Relaxed point defects in Ag2SiSe3 (Cmc21)

Each is one defect in a periodic cell, named by the atoms that it adds and removes. Nearby atoms may have rearranged, and its site needn't be the most stable one. Unless it was free, the lattice is the bulk crystal's, which may come from another functional.

One interstitial H atom (Ag16HSe24Si8, charge +1), loosely relaxed in r2SCAN+rVV10:
49
Lattice="0 7.3405 -6.6329 0 7.3405 6.6329 11.907 0 0" pbc="T T T"
Se 0.22 6.326 -4.416
Se 4.021 5.665 -4.116
Se 9.897 9.429 -4.106
Se 1.59 9.745 -4.103
Se 7.846 5.877 -3.911
Si 5.967 4.732 -3.513
Si 11.734 8.377 -3.454
H 2.683 8.917 -3.531
Ag 10.289 4.678 -3.39
Ag 7.458 8.421 -3.41
Ag 1.747 4.426 -3.041
Ag 4.65 7.705 -2.744
Se 5.777 4.646 -1.123
Se 11.903 8.327 -1.102
Se 6.134 12.055 -1.149
Se 4.081 1.371 -0.791
Se 9.984 5.18 -0.824
Se 7.806 8.755 -0.804
Se 7.839 1.566 -0.706
Se 3.96 9.131 -0.734
Se 1.901 12.506 -0.723
Se 1.936 5.224 -0.579
Se 9.967 12.559 -0.627
Si 5.899 2.528 -0.178
Ag 1.882 2.655 -0.184
Si 11.862 6.174 -0.168
Si 5.995 9.931 -0.23
Si 0.005 13.56 -0.202
Ag 10.184 2.759 0.014
Ag 7.588 6.283 -0.03
Ag 4.246 6.633 -0.004
Ag 10.063 10.028 -0.002
Ag 4.318 13.604 0.005
Ag 1.402 10.176 0.217
Ag 7.668 13.847 0.215
Se 5.604 2.648 2.192
Se 11.724 6.296 2.225
Se 6.193 9.983 2.15
Se 7.897 5.707 2.5
Se 4.134 5.939 2.521
Se 1.925 9.386 2.606
Se 9.991 9.521 2.585
Si 5.963 4.776 3.09
Si 11.87 8.441 3.119
Ag 1.827 4.986 3.325
Ag 4.443 8.399 3.278
Ag 7.787 8.106 3.447
Ag 10.089 4.465 3.536
Se 11.88 8.352 5.523

One interstitial H atom (Ag16HSe24Si8, charge -1), loosely relaxed in r2SCAN+rVV10:
49
Lattice="0 7.3405 -6.6329 0 7.3405 6.6329 11.907 0 0" pbc="T T T"
Se 11.878 6.414 -4.638
Si 0.012 8.724 -4.355
Se 4.041 5.702 -4.084
Se 7.863 5.799 -3.978
Se 2.021 9.369 -3.572
Se 9.914 9.387 -3.571
Si 5.962 4.737 -3.472
Ag 10.313 4.604 -3.326
Ag 1.535 4.67 -3.322
Ag 7.409 8.208 -3.165
Ag 4.4 7.983 -2.993
Se 0.047 8.187 -1.155
Se 5.949 4.652 -1.063
Se 5.979 12.065 -1.072
Se 1.87 5.101 -0.766
Se 10.054 5.125 -0.779
Se 1.882 12.389 -0.82
Se 10.017 12.391 -0.833
Se 7.861 8.86 -0.663
Se 4.02 1.525 -0.622
Se 7.896 1.511 -0.55
Se 4.02 8.967 -0.625
Si 11.901 13.493 -0.356
Si 5.953 2.518 -0.115
Si 0.014 6.239 -0.129
Ag 4.098 6.42 -0.117
Si 5.975 9.902 -0.14
Ag 7.786 6.342 -0.022
Ag 10.368 9.938 -0.049
Ag 4.073 13.685 -0.013
Ag 1.479 9.984 0.081
Ag 7.845 13.653 0.075
Ag 2.298 3.133 0.748
Ag 9.638 3.156 0.742
H 0.023 1.821 0.864
Se 0.034 6.237 2.23
Se 5.845 2.707 2.277
Se 6.004 9.954 2.27
Se 4.123 5.955 2.521
Se 10.042 9.482 2.515
Se 7.822 5.955 2.591
Se 1.864 9.518 2.609
Si 11.904 8.382 3.11
Ag 1.908 4.631 3.207
Ag 10.068 4.642 3.192
Si 5.964 4.864 3.156
Ag 4.141 8.375 3.462
Ag 7.814 8.394 3.535
Se 11.865 8.276 5.408

One interstitial H atom (Ag16HSe24Si8, atomic moments summing to 0.8 μB), loosely relaxed in r2SCAN+rVV10:
49
Lattice="0 7.3405 -6.6329 0 7.3405 6.6329 11.907 0 0" pbc="T T T"
Se 11.877 6.398 -4.661
Si 0.012 8.696 -4.383
Se 4.037 5.706 -4.079
Se 7.877 5.789 -3.962
Se 9.917 9.383 -3.593
Si 5.964 4.735 -3.472
Se 2.009 9.331 -3.529
Ag 1.533 4.635 -3.291
Ag 10.318 4.557 -3.3
Ag 7.402 8.21 -3.185
Ag 4.42 7.944 -2.936
Se 11.903 8.117 -1.181
Se 5.935 4.669 -1.059
Se 6.004 12.086 -1.053
Se 10.04 5.118 -0.769
Se 1.88 12.395 -0.825
Se 9.996 12.415 -0.849
Se 1.92 5.104 -0.745
Se 7.864 8.863 -0.681
Se 3.998 1.528 -0.575
Se 7.87 1.535 -0.573
Se 4.028 8.996 -0.611
Si 11.894 13.505 -0.381
Si 5.934 2.553 -0.088
Si 0.03 6.181 -0.111
Ag 4.16 6.462 -0.061
Si 5.99 9.926 -0.126
Ag 10.368 9.951 -0.146
Ag 7.747 6.357 -0.006
Ag 1.443 9.947 -0.026
Ag 4.076 13.669 -0.007
Ag 7.85 13.695 0.11
Ag 9.587 3.144 0.735
H 0.077 1.835 0.848
Ag 2.33 3.136 0.805
Se 0.055 6.218 2.238
Se 5.825 2.722 2.298
Se 5.991 9.948 2.286
Se 10.062 9.479 2.436
Se 1.862 9.522 2.528
Se 4.123 5.978 2.567
Se 7.831 5.972 2.602
Si 0.007 8.384 3.078
Ag 1.93 4.588 3.227
Ag 10.06 4.633 3.178
Si 5.973 4.88 3.178
Ag 4.083 8.41 3.496
Ag 7.865 8.426 3.508
Se 11.837 8.29 5.376
